Relaxed structures from a DFT study of an O vacancy in amorphous InGaZnO4 (cooled at 3 K/ps)

They can include metastable forms and reference structures, such as a clean host or a free molecule. Learned potentials proposed many of the starting structures, and made any amorphous part.

A periodic cell (Ga24In24O95Zn24, charge +2), relaxed in r2SCAN:
167
Lattice="12.8775 0 0 0 12.8775 0 0 0 12.8775" pbc="T T T"
O 5.67 1.452 0.314
O 5.27 4.432 0.366
O 9.991 1.275 0.547
O 10.631 10.785 0.495
O 8.434 8.62 0.589
O 11.305 7.381 0.731
O 1.254 10.176 0.679
Zn 9.189 12.239 0.89
Zn 11.755 0.898 0.969
In 3.275 4.8 1.036
O 5.738 8.602 1.024
Zn 12.455 11.043 1.11
In 3.467 11.189 1.08
Ga 8.058 6.839 1.248
O 9.311 5.291 1.254
Zn 10.294 8.997 1.267
O 5.615 11.595 1.352
O 0.658 1.469 1.537
In 2.176 8.3 1.453
In 8.768 2.567 1.726
O 3.531 6.733 1.697
In 7.048 10.045 1.697
Ga 6.058 0.472 1.807
O 1.447 4.304 1.873
Ga 10.698 6.249 2.03
O 7.859 0.644 2.104
Zn 6.065 4.716 2.189
O 8.703 11.025 2.432
O 6.763 6.479 2.509
O 3.556 9.452 2.613
O 11.787 12.532 2.624
O 9.473 7.521 2.683
O 0.727 7.553 2.657
O 11.711 9.658 2.702
O 2.574 12.079 2.697
Ga 0.959 2.798 2.774
O 7.144 3.314 2.769
In 5.028 7.77 2.812
Zn 0.854 12.785 2.933
Zn 0.733 5.685 3.009
O 4.261 4.292 3.078
O 11.694 5.342 3.189
O 5.179 1.071 3.298
Ga 4.216 2.551 3.622
O 9.855 2.668 3.596
In 10.493 11.043 3.576
O 2.406 2.181 3.785
Ga 12.86 8.747 3.783
O 6.671 9.068 3.762
Zn 8.065 12.639 3.81
O 12.466 2.768 4.013
Zn 11.176 1.166 4.086
Ga 10.928 4.11 4.326
In 8.472 8.056 4.327
In 2.967 10.81 4.253
Zn 3.523 5.364 4.637
O 1.144 9.922 4.636
O 6.509 11.797 4.568
In 7.9 3.372 4.654
O 1.645 5.59 4.705
O 9.8 12.669 4.672
O 4.7 6.984 4.779
O 0.833 0.111 4.86
O 9.276 4.914 4.889
O 9.578 9.693 4.965
Ga 6.138 10.151 5.205
Ga 2.311 1.161 5.358
O 12.491 7.957 5.449
In 5.621 0.54 5.481
O 7.609 1.475 5.494
O 4.412 2.294 5.509
O 6.327 4.559 5.61
O 4.329 9.969 5.635
O 3.505 12.596 5.568
Ga 6.044 6.354 5.941
Ga 0.948 6.741 5.88
O 7.775 7.144 6.037
Zn 12.782 2.749 6.063
O 11.67 4.301 6.064
O 11.369 1.298 6.246
Zn 3.881 8.213 6.393
Ga 0.581 9.49 6.419
O 11.922 10.722 6.435
In 9.334 0.84 6.583
Ga 5.042 3.626 6.609
O 3.776 4.922 6.621
Zn 8.96 5.569 6.6
Ga 10.121 10.352 6.558
O 1.992 8.084 6.729
In 12.781 12.671 6.675
O 1.442 1.917 6.816
O 6.934 9.923 6.864
O 1.478 10.975 7.311
O 5.395 7.374 7.361
O 0.634 5.853 7.498
In 3.448 11.735 7.511
O 9.542 11.862 7.494
O 5.685 12.67 7.504
Ga 11.812 5.14 7.678
Zn 7.653 8.335 7.703
O 9.042 2.486 7.933
O 5.82 2.78 8.004
Zn 2.461 5.024 7.997
O 10.321 6.249 7.999
O 9.579 9.247 7.957
O 7.741 5.005 8.062
Ga 6.262 11.026 8.192
O 12.748 8.817 8.375
Ga 7.477 3.268 8.742
Zn 1.242 7.418 8.74
O 0.277 0.133 8.766
O 3.293 0.488 8.815
Zn 1.766 1.657 8.834
O 4.565 10.449 8.758
O 11.914 3.772 8.929
In 0.268 10.826 9.098
In 5.277 1.113 9.221
Ga 10.281 3.007 9.207
O 3.016 6.624 9.175
Ga 9.357 10.931 9.157
O 2.249 3.622 9.323
Ga 8.842 5.943 9.309
In 5.177 6.736 9.294
In 10.917 8.235 9.303
O 7.471 7.338 9.406
O 7.586 11.38 9.383
O 11.178 11.458 9.864
O 9.138 4.23 10.105
O 7.1 2.095 10.203
O 5.232 4.84 10.234
O 0.492 6.213 10.256
O 10.376 1.621 10.376
O 1.804 10.516 10.412
In 12.083 0.505 10.545
O 9.559 9.57 10.503
Zn 3.743 10.999 10.491
Ga 3.643 3.891 10.553
O 9.928 6.867 10.648
In 0.384 4.088 10.703
O 5.17 12.437 10.815
O 0.699 2.013 10.989
O 4.413 2.277 10.962
Zn 2.606 6.604 11.115
O 12.313 9.007 11.192
Zn 6.858 11.45 11.227
O 4.673 7.265 11.346
In 8.165 8.243 11.332
O 6.526 9.558 11.347
In 8.67 1.406 11.544
Zn 10.944 10.45 11.57
Ga 1.207 9.509 11.807
O 2.584 4.723 11.865
In 12.307 6.891 11.914
Ga 4.445 0.754 12.044
O 11.688 4.805 12.015
Zn 5.824 5.778 11.981
Zn 6.217 3.016 12.114
In 9.549 4.868 12.088
O 8.282 12.357 12.064
Ga 5.097 8.839 12.215
O 3.674 9.979 12.227
O 7.665 6.306 12.271
O 1.589 7.73 12.343
O 12.604 12.608 12.428
Zn 1.332 0.961 12.571
O 8.177 3.188 12.61
O 2.968 0.011 12.72

A periodic cell (Ga24In24O95Zn24, charge +2), relaxed in HSE06:
167
Lattice="12.8775 0 0 0 12.8775 0 0 0 12.8775" pbc="T T T"
O 5.654 1.432 0.325
O 5.27 4.436 0.368
O 10.632 10.772 0.487
O 9.985 1.26 0.558
O 8.431 8.61 0.581
O 11.321 7.372 0.746
O 1.251 10.169 0.676
Zn 9.182 12.226 0.868
Zn 11.758 0.877 0.963
In 3.282 4.807 1.048
O 5.735 8.612 1.024
Zn 12.447 11.019 1.124
In 3.467 11.185 1.073
O 9.302 5.324 1.236
Ga 8.044 6.842 1.23
Zn 10.291 8.983 1.258
In 2.17 8.294 1.448
O 5.609 11.579 1.374
O 0.661 1.473 1.537
In 8.761 2.523 1.736
O 3.526 6.734 1.695
In 7.043 10.036 1.695
Ga 6.043 0.455 1.816
O 1.466 4.309 1.899
Ga 10.68 6.258 2.038
O 7.843 0.626 2.109
Zn 6.066 4.704 2.194
O 8.698 11.013 2.417
O 6.739 6.479 2.47
O 3.548 9.439 2.597
O 11.803 12.513 2.612
O 9.458 7.523 2.697
O 0.739 7.567 2.672
O 11.705 9.657 2.716
O 2.576 12.053 2.695
Ga 0.968 2.798 2.771
O 7.169 3.317 2.772
In 5.023 7.766 2.797
Zn 0.869 12.8 2.938
Zn 0.718 5.694 3.022
O 4.26 4.276 3.083
O 11.677 5.339 3.183
O 5.186 1.073 3.306
In 10.484 11.049 3.549
Ga 4.213 2.542 3.633
O 9.863 2.661 3.58
O 2.408 2.165 3.791
Ga 12.867 8.76 3.789
O 6.682 9.073 3.757
Zn 8.065 12.627 3.812
O 12.471 2.766 4.003
Zn 11.178 1.163 4.084
In 2.974 10.791 4.238
Ga 10.929 4.101 4.322
In 8.484 8.099 4.332
Zn 3.519 5.364 4.644
O 1.149 9.935 4.64
O 6.514 11.802 4.592
In 7.9 3.361 4.654
O 1.645 5.622 4.712
O 9.806 12.66 4.66
O 4.712 6.98 4.765
O 0.821 0.113 4.868
O 9.28 4.867 4.915
O 9.605 9.71 4.966
Ga 6.133 10.15 5.196
Ga 2.305 1.144 5.358
In 5.626 0.543 5.486
O 7.622 1.48 5.507
O 4.435 2.293 5.51
O 12.504 7.98 5.456
O 6.338 4.563 5.621
O 4.331 9.949 5.591
O 3.504 12.591 5.574
Ga 6.05 6.358 5.927
Ga 0.948 6.758 5.894
Zn 12.78 2.736 6.045
O 7.779 7.152 6.014
O 11.688 4.301 6.055
O 11.367 1.283 6.239
Zn 3.887 8.214 6.389
Ga 0.603 9.504 6.42
O 11.944 10.73 6.483
In 9.34 0.841 6.58
Ga 5.051 3.628 6.611
O 3.768 4.9 6.621
Zn 8.954 5.575 6.601
Ga 10.144 10.367 6.558
O 1.993 8.097 6.733
In 12.784 12.678 6.683
O 1.438 1.902 6.811
O 6.905 9.914 6.863
O 1.489 10.983 7.326
O 5.388 7.346 7.362
O 0.625 5.864 7.504
In 3.435 11.776 7.522
O 9.542 11.869 7.483
O 5.683 12.689 7.504
Ga 11.808 5.139 7.665
Zn 7.658 8.337 7.696
O 9.586 9.26 7.947
O 9.054 2.465 7.952
O 5.824 2.783 8.007
Zn 2.466 5.033 8.011
O 10.321 6.242 7.99
O 7.764 4.987 8.076
Ga 6.249 11.041 8.175
O 12.739 8.818 8.406
Ga 7.485 3.254 8.734
O 4.549 10.483 8.739
O 0.272 0.127 8.766
O 3.302 0.518 8.815
Zn 1.767 1.675 8.831
Zn 1.226 7.413 8.755
O 11.902 3.782 8.927
In 0.267 10.826 9.091
Ga 9.354 10.932 9.142
In 5.281 1.126 9.225
Ga 10.277 3.013 9.224
O 3.008 6.636 9.181
O 2.25 3.633 9.342
Ga 8.853 5.943 9.31
In 5.16 6.736 9.294
In 10.904 8.255 9.3
O 7.482 7.336 9.395
O 7.583 11.372 9.357
O 11.18 11.456 9.853
O 9.154 4.242 10.123
O 7.115 2.093 10.197
O 5.212 4.856 10.229
O 0.507 6.194 10.295
O 10.386 1.63 10.393
O 1.78 10.508 10.42
In 12.083 0.507 10.535
O 9.547 9.577 10.489
Zn 3.73 10.993 10.487
Ga 3.643 3.891 10.57
O 9.942 6.889 10.626
In 0.358 4.086 10.698
O 5.167 12.448 10.801
O 0.681 2.026 10.984
O 4.425 2.282 10.969
Zn 2.594 6.591 11.125
O 12.297 8.989 11.21
Zn 6.86 11.456 11.198
O 4.689 7.283 11.332
In 8.166 8.241 11.319
O 6.544 9.561 11.358
In 8.675 1.411 11.54
Zn 10.939 10.448 11.557
Ga 1.182 9.502 11.811
O 2.609 4.723 11.891
In 12.286 6.886 11.914
Ga 4.443 0.752 12.036
O 11.666 4.809 12.005
Zn 5.817 5.782 11.974
O 8.272 12.374 12.049
In 9.538 4.856 12.099
Zn 6.214 3.003 12.157
O 7.667 6.309 12.248
Ga 5.108 8.849 12.211
O 3.697 9.997 12.224
O 1.59 7.738 12.346
O 12.597 12.617 12.407
Zn 1.326 0.956 12.566
O 8.186 3.169 12.626
O 2.972 0.015 12.722

A periodic cell (Ga24In24O95Zn24, charge +2), relaxed in r2SCAN:
167
Lattice="12.8775 0 0 0 12.8775 0 0 0 12.8775" pbc="T T T"
O 5.233 4.453 0.407
O 5.411 1.499 0.517
O 8.422 8.939 0.547
O 10.612 10.768 0.509
O 10.012 1.194 0.634
O 11.153 7.255 0.652
O 1.222 10.192 0.675
Zn 9.224 12.228 1.024
Zn 11.764 0.809 1.065
In 3.236 4.808 1.079
O 5.931 8.572 1.11
In 3.475 11.202 1.138
O 9.823 4.481 1.203
Ga 7.598 7.306 1.208
Zn 12.392 10.953 1.211
In 2.153 8.311 1.327
Zn 10.273 8.949 1.252
O 3.567 6.801 1.507
O 5.576 11.623 1.513
O 0.667 1.44 1.557
In 8.827 2.565 1.794
In 7.089 10.225 1.829
Ga 6.05 0.51 1.909
O 1.41 4.289 1.894
Ga 10.504 6.034 1.892
O 7.831 0.696 2.241
Zn 6.041 4.734 2.255
O 9.194 7.281 2.448
O 6.632 6.511 2.606
O 0.76 7.523 2.56
O 3.523 9.427 2.602
O 8.799 11.078 2.588
O 11.606 9.527 2.713
O 11.846 12.386 2.654
Ga 0.938 2.775 2.808
O 7.177 3.369 2.789
O 2.599 12.087 2.754
In 4.94 7.811 2.874
Zn 0.601 5.67 2.99
Zn 0.866 12.747 2.99
O 4.214 4.293 3.112
O 11.565 5.498 3.268
O 5.187 1.115 3.416
Ga 4.167 2.561 3.71
Ga 12.869 8.669 3.711
O 9.833 2.668 3.764
O 6.672 9.066 3.771
In 10.604 10.975 3.805
O 2.363 2.186 3.864
Zn 8.122 12.597 3.868
O 12.445 2.812 4.045
Zn 11.184 1.212 4.206
In 8.435 7.87 4.262
In 2.981 10.778 4.281
Ga 10.902 4.174 4.388
O 1.12 9.912 4.553
O 6.545 11.8 4.635
In 7.89 3.365 4.7
Zn 3.466 5.338 4.682
O 1.6 5.6 4.658
O 9.835 12.694 4.742
O 4.618 6.975 4.812
O 0.726 0.192 4.89
O 9.229 4.968 4.932
O 9.429 9.578 4.947
Ga 6.205 10.133 5.239
Ga 2.249 1.145 5.434
O 12.489 7.928 5.385
In 5.609 0.544 5.515
O 4.336 2.279 5.603
O 4.372 9.961 5.627
O 3.45 12.583 5.583
O 7.583 1.521 5.671
O 6.279 4.523 5.653
Ga 0.954 6.751 5.862
Ga 5.967 6.32 5.965
O 7.688 7.082 6.019
O 11.75 10.724 6.011
O 11.674 4.323 6.121
Zn 12.743 2.746 6.162
Ga 0.482 9.53 6.322
O 11.357 1.302 6.355
Zn 3.868 8.235 6.403
In 9.337 0.797 6.638
Ga 10.041 10.163 6.579
Ga 5.015 3.603 6.682
O 3.755 4.917 6.657
Zn 8.924 5.544 6.683
O 1.98 8.124 6.696
In 12.675 12.583 6.688
O 6.949 9.893 6.922
O 1.366 1.821 6.952
O 1.408 11.07 7.222
O 5.323 7.346 7.39
O 0.681 5.879 7.492
In 3.422 11.746 7.529
O 9.55 11.734 7.535
O 5.605 12.625 7.504
Ga 11.856 5.194 7.738
Zn 7.715 8.264 7.683
O 9.614 8.85 7.739
Zn 2.489 5.159 8.045
O 10.277 6.125 8.048
O 9.157 2.398 8.079
O 5.785 2.766 8.083
O 12.708 9.029 8.103
O 7.768 4.92 8.174
Ga 6.192 10.976 8.197
Zn 1.215 7.584 8.661
Ga 7.501 3.167 8.751
O 4.515 10.405 8.75
O 12.616 12.625 8.835
O 3.288 0.467 8.877
Zn 1.882 1.731 8.889
O 12.044 3.772 8.942
In 10.984 8.214 9.171
In 0.468 10.729 9.168
In 5.333 1.037 9.268
Ga 10.35 3.128 9.259
O 2.906 6.715 9.282
Ga 9.169 11.309 9.296
O 2.317 3.705 9.36
Ga 8.842 5.966 9.431
In 5.176 6.832 9.352
O 7.439 7.327 9.432
O 7.378 11.548 9.448
O 12.614 6.921 9.827
O 7.217 1.861 10.084
O 9.242 4.329 10.211
O 5.247 4.92 10.247
O 9.617 9.768 10.264
O 2.057 10.307 10.37
O 10.065 12.443 10.488
In 11.941 0.613 10.601
Ga 3.732 3.935 10.606
Zn 3.866 10.909 10.576
In 0.583 3.903 10.69
O 9.902 7.07 10.666
O 0.858 1.826 10.788
O 10.566 2.204 10.865
O 12.347 9.789 10.897
O 5.118 12.43 10.906
O 4.475 2.304 11.005
Zn 2.697 6.749 11.236
In 8.263 8.353 11.28
O 6.487 9.508 11.253
Zn 6.775 11.404 11.348
O 4.641 7.275 11.415
In 8.709 1.104 11.47
Zn 10.765 10.78 11.536
O 2.542 4.772 11.84
In 12.07 6.828 11.783
Ga 1.118 9.619 11.783
O 12.034 4.724 11.905
Zn 5.866 5.748 11.99
Ga 4.379 0.779 12.087
In 9.996 4.023 12.114
O 1.336 7.761 12.206
Ga 5.191 8.791 12.312
Zn 6.235 2.956 12.418
O 7.532 6.554 12.407
O 3.756 9.903 12.393
O 12.545 12.626 12.401
O 7.909 12.364 12.469
Zn 1.292 0.832 12.575
O 8.14 2.887 12.578
O 2.929 12.807 12.702

A periodic cell (Ga24In24O95Zn24, charge +2), relaxed in HSE06:
167
Lattice="12.8775 0 0 0 12.8775 0 0 0 12.8775" pbc="T T T"
O 5.223 4.464 0.421
O 5.409 1.482 0.521
O 10.613 10.752 0.504
O 10.018 1.198 0.643
O 8.413 8.931 0.563
O 11.141 7.233 0.651
O 1.217 10.178 0.672
Zn 9.217 12.231 1.007
Zn 11.771 0.781 1.06
In 3.23 4.817 1.09
O 5.92 8.584 1.11
In 3.486 11.201 1.137
O 9.824 4.471 1.185
Ga 7.583 7.309 1.209
Zn 10.269 8.936 1.245
Zn 12.384 10.916 1.23
In 2.131 8.307 1.333
O 3.544 6.803 1.511
O 5.582 11.615 1.529
O 0.671 1.438 1.562
In 8.838 2.556 1.792
In 7.087 10.217 1.829
Ga 6.048 0.502 1.915
O 1.422 4.289 1.918
Ga 10.485 6.021 1.894
O 7.824 0.702 2.239
Zn 6.029 4.731 2.283
O 9.172 7.257 2.466
O 6.598 6.519 2.585
O 0.744 7.534 2.567
O 3.511 9.414 2.588
O 8.788 11.083 2.577
O 11.862 12.359 2.643
O 11.593 9.519 2.731
Ga 0.944 2.77 2.808
O 7.206 3.385 2.785
O 2.598 12.054 2.752
In 4.926 7.813 2.861
Zn 0.59 5.677 3.004
Zn 0.878 12.761 2.996
O 4.205 4.275 3.119
O 11.549 5.477 3.259
O 5.196 1.118 3.419
Ga 4.162 2.548 3.719
O 9.843 2.66 3.748
Ga 12.864 8.674 3.729
O 6.685 9.075 3.762
In 10.589 10.983 3.782
O 2.364 2.166 3.869
Zn 8.122 12.6 3.862
O 12.453 2.803 4.044
Zn 11.181 1.212 4.214
In 8.443 7.914 4.26
In 2.977 10.761 4.274
Ga 10.904 4.16 4.393
O 1.126 9.903 4.567
In 7.896 3.349 4.694
Zn 3.464 5.337 4.692
O 1.602 5.634 4.663
O 6.553 11.808 4.654
O 9.839 12.686 4.738
O 4.63 6.971 4.799
O 0.72 0.185 4.9
O 9.446 9.593 4.947
O 9.235 4.913 4.967
Ga 6.2 10.137 5.228
Ga 2.243 1.126 5.434
O 12.493 7.936 5.396
In 5.616 0.546 5.517
O 4.362 2.276 5.599
O 4.374 9.938 5.579
O 3.449 12.576 5.588
O 7.6 1.52 5.674
O 6.289 4.529 5.659
Ga 5.981 6.328 5.947
Ga 0.954 6.763 5.878
O 7.7 7.089 5.996
O 11.764 10.728 6.027
Zn 12.745 2.729 6.15
O 11.694 4.319 6.117
Ga 0.49 9.535 6.336
O 11.358 1.283 6.352
Zn 3.874 8.23 6.395
In 9.346 0.79 6.637
Ga 10.06 10.173 6.58
Ga 5.023 3.607 6.676
O 3.74 4.889 6.657
Zn 8.92 5.544 6.691
O 1.982 8.128 6.703
In 12.674 12.573 6.692
O 1.375 1.818 6.946
O 6.92 9.883 6.917
O 1.412 11.082 7.236
O 5.314 7.312 7.387
O 0.672 5.89 7.503
O 9.546 11.738 7.532
In 3.409 11.783 7.538
O 5.605 12.644 7.5
Ga 11.852 5.191 7.728
Zn 7.731 8.272 7.677
O 9.629 8.86 7.736
O 9.176 2.393 8.073
O 5.79 2.771 8.078
Zn 2.49 5.165 8.054
O 10.28 6.121 8.05
O 12.711 9.042 8.113
O 7.79 4.902 8.194
Ga 6.182 10.991 8.177
Ga 7.512 3.146 8.725
Zn 1.206 7.586 8.67
O 4.501 10.439 8.729
O 12.605 12.612 8.833
O 3.3 0.494 8.872
Zn 1.888 1.749 8.883
O 12.037 3.781 8.943
In 10.979 8.229 9.178
In 0.47 10.733 9.172
In 5.335 1.054 9.265
Ga 10.348 3.137 9.262
O 2.905 6.719 9.288
In 5.174 6.824 9.347
Ga 9.168 11.309 9.292
O 2.307 3.719 9.384
Ga 8.85 5.965 9.438
O 7.439 7.323 9.422
O 7.378 11.528 9.426
O 12.594 6.964 9.85
O 7.237 1.836 10.046
O 9.275 4.342 10.229
O 5.224 4.937 10.257
O 9.612 9.771 10.262
O 2.047 10.322 10.378
O 10.062 12.447 10.477
In 11.937 0.61 10.587
Ga 3.727 3.938 10.627
Zn 3.862 10.917 10.567
In 0.573 3.886 10.683
O 9.892 7.086 10.662
O 0.845 1.825 10.775
O 10.565 2.196 10.857
O 12.351 9.815 10.893
O 5.117 12.447 10.891
O 4.469 2.306 11.003
Zn 2.704 6.749 11.243
In 8.257 8.349 11.278
O 6.508 9.515 11.27
Zn 6.774 11.418 11.321
O 4.646 7.302 11.399
In 8.703 1.106 11.453
Zn 10.764 10.792 11.53
In 12.052 6.813 11.786
Ga 1.109 9.618 11.781
O 12.042 4.717 11.89
O 2.552 4.775 11.862
Zn 5.843 5.766 11.998
Ga 4.383 0.785 12.078
In 10.015 3.99 12.116
O 1.337 7.768 12.208
Ga 5.198 8.807 12.308
O 7.511 6.575 12.406
O 3.781 9.935 12.384
O 7.917 12.372 12.444
O 12.539 12.64 12.379
Zn 6.244 2.966 12.499
Zn 1.292 0.818 12.57
O 8.149 2.871 12.571
O 2.943 12.82 12.718

A periodic cell (Ga24In24O95Zn24, charge +2), relaxed in r2SCAN:
167
Lattice="12.8775 0 0 0 12.8775 0 0 0 12.8775" pbc="T T T"
O 9.991 1.274 0.539
O 5.41 1.453 0.482
O 5.196 4.488 0.457
O 10.608 10.756 0.496
O 11.087 7.211 0.61
O 8.408 8.842 0.567
O 1.278 10.166 0.72
Zn 9.204 12.261 0.906
Zn 11.733 0.864 1.01
In 3.206 4.805 1.105
O 5.9 8.492 1.083
Zn 12.424 11.014 1.11
In 3.452 11.182 1.109
O 9.73 4.619 1.185
Zn 10.298 8.926 1.22
Ga 7.639 7.231 1.268
O 5.595 11.596 1.406
In 2.157 8.297 1.453
O 0.644 1.448 1.555
O 3.538 6.767 1.647
In 8.843 2.668 1.688
In 7.06 10.155 1.796
Ga 6.046 0.479 1.88
O 1.377 4.292 1.894
Ga 10.545 6.062 1.954
O 7.841 0.711 2.098
Zn 6.023 4.739 2.291
O 9.227 7.298 2.502
O 8.735 11.111 2.488
O 0.656 7.524 2.557
O 3.564 9.45 2.61
O 11.812 12.46 2.638
O 7.16 3.343 2.743
O 6.662 6.499 2.674
O 11.623 9.55 2.693
O 2.591 12.09 2.723
Ga 0.927 2.778 2.807
In 4.954 7.803 2.898
Zn 0.606 5.67 3.006
Zn 0.855 12.772 2.97
O 4.208 4.279 3.122
O 11.58 5.472 3.309
O 5.195 1.078 3.385
In 10.519 10.992 3.649
Ga 4.179 2.531 3.656
O 9.832 2.665 3.686
O 2.377 2.159 3.8
Ga 12.828 8.683 3.754
O 6.674 9.06 3.761
Zn 8.08 12.681 3.794
Zn 11.157 1.184 4.128
O 12.443 2.797 4.051
In 8.422 7.865 4.28
In 2.955 10.819 4.287
Ga 10.891 4.137 4.393
In 7.881 3.332 4.647
O 1.165 9.834 4.587
O 6.53 11.788 4.574
Zn 3.47 5.331 4.686
O 1.609 5.611 4.655
O 9.803 12.662 4.673
O 4.628 6.966 4.826
O 0.856 0.12 4.887
O 9.203 4.947 4.879
O 9.501 9.543 4.911
Ga 6.173 10.139 5.216
Ga 2.318 1.181 5.421
O 12.47 7.916 5.427
In 5.612 0.514 5.517
O 7.588 1.453 5.541
O 4.327 2.257 5.551
O 6.256 4.518 5.6
O 4.346 9.948 5.617
O 3.496 12.577 5.609
Ga 0.933 6.721 5.878
Ga 5.985 6.31 5.97
Zn 12.737 2.746 6.14
O 7.715 7.085 6.054
O 11.844 10.705 6.087
O 11.589 4.285 6.161
O 11.377 1.253 6.271
Zn 3.848 8.213 6.387
Ga 0.521 9.487 6.381
Ga 10.1 10.215 6.494
In 9.339 0.757 6.585
Ga 4.982 3.598 6.626
Zn 8.934 5.505 6.628
In 12.743 12.588 6.646
O 3.724 4.903 6.669
O 1.965 8.071 6.743
O 1.443 1.957 6.863
O 6.931 9.863 6.878
O 1.429 10.998 7.258
O 5.319 7.335 7.381
O 9.558 11.741 7.448
O 0.656 5.8 7.471
In 3.432 11.706 7.543
O 5.689 12.604 7.523
Zn 7.682 8.28 7.705
Ga 11.827 5.153 7.79
O 9.116 2.46 7.864
O 9.611 9.123 7.917
O 5.771 2.741 7.995
O 10.243 6.174 8.032
O 7.705 4.899 8.076
Zn 2.423 5.03 8.054
O 12.696 8.98 8.217
Ga 6.268 10.962 8.208
Ga 7.492 3.123 8.643
Zn 1.184 7.5 8.692
O 0.239 0.079 8.759
Zn 1.733 1.577 8.848
O 4.56 10.411 8.776
O 3.303 0.464 8.852
O 11.966 3.71 8.964
In 0.288 10.809 9.14
Ga 9.404 10.802 9.113
In 5.305 1.058 9.232
Ga 10.31 2.951 9.191
In 10.98 8.032 9.243
Ga 8.756 5.839 9.334
O 2.891 6.639 9.291
In 5.136 6.748 9.312
O 2.204 3.627 9.403
O 7.402 7.275 9.408
O 7.628 11.229 9.388
O 12.576 6.71 9.793
O 11.142 11.43 9.865
O 7.196 1.843 9.977
O 9.176 4.137 10.129
O 5.179 4.867 10.262
O 10.391 1.598 10.399
O 9.655 9.407 10.441
O 1.873 10.486 10.406
Zn 3.793 10.953 10.537
In 12.048 0.429 10.563
Ga 3.644 3.864 10.603
In 0.435 3.903 10.742
O 9.729 6.709 10.748
O 5.194 12.394 10.858
O 0.756 1.857 10.967
O 4.477 2.278 11.009
Zn 2.797 6.64 11.248
Zn 6.903 11.395 11.223
In 8.186 8.204 11.318
O 12.377 9.129 11.295
O 6.524 9.503 11.324
O 4.717 7.251 11.399
In 8.627 1.39 11.505
Zn 10.907 10.422 11.57
Ga 1.245 9.543 11.833
O 2.54 4.729 11.883
O 11.932 4.858 11.922
In 12.348 6.961 11.874
Ga 4.406 0.716 12.04
In 9.659 4.892 12.044
Zn 5.855 5.708 11.989
O 8.245 12.356 12.106
O 1.554 7.685 12.291
Ga 5.162 8.809 12.292
O 3.704 9.897 12.305
Zn 6.128 2.992 12.456
O 8.034 3.117 12.547
O 7.616 6.348 12.492
O 12.578 12.556 12.459
Zn 1.309 0.86 12.614
O 2.934 12.769 12.641
